Relaxed surfaces of SrPd4As2 (Cmmm)

Miller indices refer to the conventional cell with roughly a = 4.3 Å, b = 13.7 Å, c = 4.3 Å. A slab's termination, or an adsorbate's site, needn't be the most stable one. Unless it was free, the lattice is the bulk crystal's, which may come from another functional.

A (010) slab (8 As, 16 Pd and 4 Sr atoms), relaxed in r2SCAN:
28
Lattice="6.2515 0 0 0.0328 6.2514 0 0 0 28.7419" pbc="T T F"
Sr 0 0 8.188
As 3.126 0 9.066
As 0.016 3.126 9.066
Pd 4.611 1.649 10.167
Pd 1.667 1.658 10.159
Pd 1.673 4.602 10.167
Pd 4.617 4.593 10.159
Pd 0 0 11.812
Pd 3.126 0 11.909
Pd 0.016 3.126 11.909
Pd 3.142 3.126 12.067
As 1.533 1.525 13.04
As 4.751 4.726 13.04
Sr 4.714 1.545 14.371
Sr 1.57 4.706 14.371
As 1.533 1.525 15.701
As 4.751 4.726 15.701
Pd 3.142 3.126 16.675
Pd 3.126 0 16.833
Pd 0.016 3.126 16.833
Pd 0 0 16.93
Pd 4.611 1.649 18.575
Pd 1.667 1.658 18.583
Pd 1.673 4.602 18.575
Pd 4.617 4.593 18.583
As 3.126 0 19.676
As 0.016 3.126 19.676
Sr 0 0 20.554

A (010) slab (4 As, 8 Pd and 2 Sr atoms), relaxed in r2SCAN with the first 5 atoms held:
14
Lattice="4.4088 0 0 0 4.432 0 0 0 27.3773" pbc="T T F"
Pd 0 0 11.939
Pd 2.204 2.216 11.918
As 0 2.216 13.006
Sr 2.204 0 14.371
As 0 2.216 15.735
Sr 0 0 8.025
As 2.204 2.216 8.901
Pd 2.204 0 10.14
Pd 0 2.216 10.16
Pd 0 0 16.829
Pd 2.204 2.216 16.819
Pd 2.204 0 18.588
Pd 0 2.216 18.577
As 2.204 2.216 19.586

A (130) slab (8 As, 16 Pd and 4 Sr atoms), relaxed in r2SCAN:
28
Lattice="4.432 0 0 0 9.3934 0 0 0 27.6006" pbc="T T F"
Pd 2.216 1.44 7.971
As 2.216 8.492 8.469
Pd 0 2.707 9.136
Sr 0 6.096 9.117
Pd 0 9.333 9.209
As 2.216 3.674 9.504
Pd 2.216 1.352 10.618
Pd 2.216 7.947 10.842
As 2.216 5.607 11.577
Pd 0 9.247 12.029
Sr 0 3.111 12.236
Pd 0 6.367 12.35
As 2.216 0.561 12.896
Pd 2.216 7.624 13.66
Pd 2.216 4.874 13.94
As 2.216 2.543 14.704
Pd 0 6.13 15.25
Sr 0 9.386 15.365
Pd 0 3.25 15.571
As 2.216 6.891 16.023
Pd 2.216 4.55 16.758
Pd 2.216 1.752 16.983
As 2.216 8.824 18.096
Pd 0 3.164 18.391
Pd 0 0.397 18.465
Sr 0 6.401 18.484
As 2.216 4.005 19.131
Pd 2.216 1.664 19.629

A (041) slab (8 As, 16 Pd and 4 Sr atoms), relaxed in r2SCAN:
28
Lattice="4.4088 0 0 -2.2044 11.0938 0 0 0 24.8386" pbc="T T F"
Pd 0 2.501 8.105
Pd 2.204 10.829 8.099
As 0 4.919 8.227
As 0 9.866 8.364
Sr 2.204 7.428 8.482
Pd 2.204 1.185 8.914
Pd 2.204 4.105 8.973
Pd 0 6.182 10.366
Pd 0 3.482 10.644
As 0 8.586 10.795
Sr 0 0.068 11.084
As 2.204 2.591 11.098
Pd 2.204 7.923 11.723
Pd 2.204 5.027 11.781
Pd 0 6.713 13.115
Pd 0 9.608 13.057
As 2.204 0.951 13.741
Sr 0 3.473 13.755
As 2.204 6.049 14.044
Pd 0 0.059 14.194
Pd 2.204 8.453 14.473
Pd 2.204 2.356 15.924
Pd 0 10.53 15.866
Sr 0 7.207 16.357
As 2.204 4.769 16.474
As 2.204 9.717 16.612
Pd 0 1.04 16.733
Pd 0 3.806 16.74

A (150) slab (10 As, 20 Pd and 5 Sr atoms), relaxed in r2SCAN:
35
Lattice="4.432 0 0 0 12.8836 0 0 0 26.4101" pbc="T T F"
Pd 0 7.99 8.193
As 2.216 8.966 8.388
Pd 2.216 3.53 8.58
Sr 0 11.412 8.686
As 2.216 1.06 8.774
Pd 2.216 6.514 8.955
Pd 0 1.933 9.404
Pd 0 4.867 9.63
As 2.216 4.778 10.703
As 2.216 10.078 10.816
Pd 2.216 12.504 10.805
Pd 2.216 2.374 11.118
Sr 0 7.568 11.117
Pd 0 10.719 11.799
Pd 0 0.784 12.076
Pd 2.216 8.892 12.978
As 2.216 1.068 13.138
Sr 0 3.772 13.205
As 2.216 6.476 13.272
Pd 2.216 11.535 13.432
Pd 0 6.76 14.334
Pd 0 9.708 14.611
Pd 2.216 5.17 15.292
Sr 0 12.86 15.293
Pd 2.216 7.923 15.605
As 2.216 10.349 15.594
As 2.216 2.765 15.707
Pd 0 2.677 16.781
Pd 0 5.61 17.006
Pd 2.216 1.03 17.455
As 2.216 6.484 17.636
Sr 0 9.015 17.724
Pd 2.216 4.014 17.83
As 2.216 11.461 18.022
Pd 0 12.437 18.217
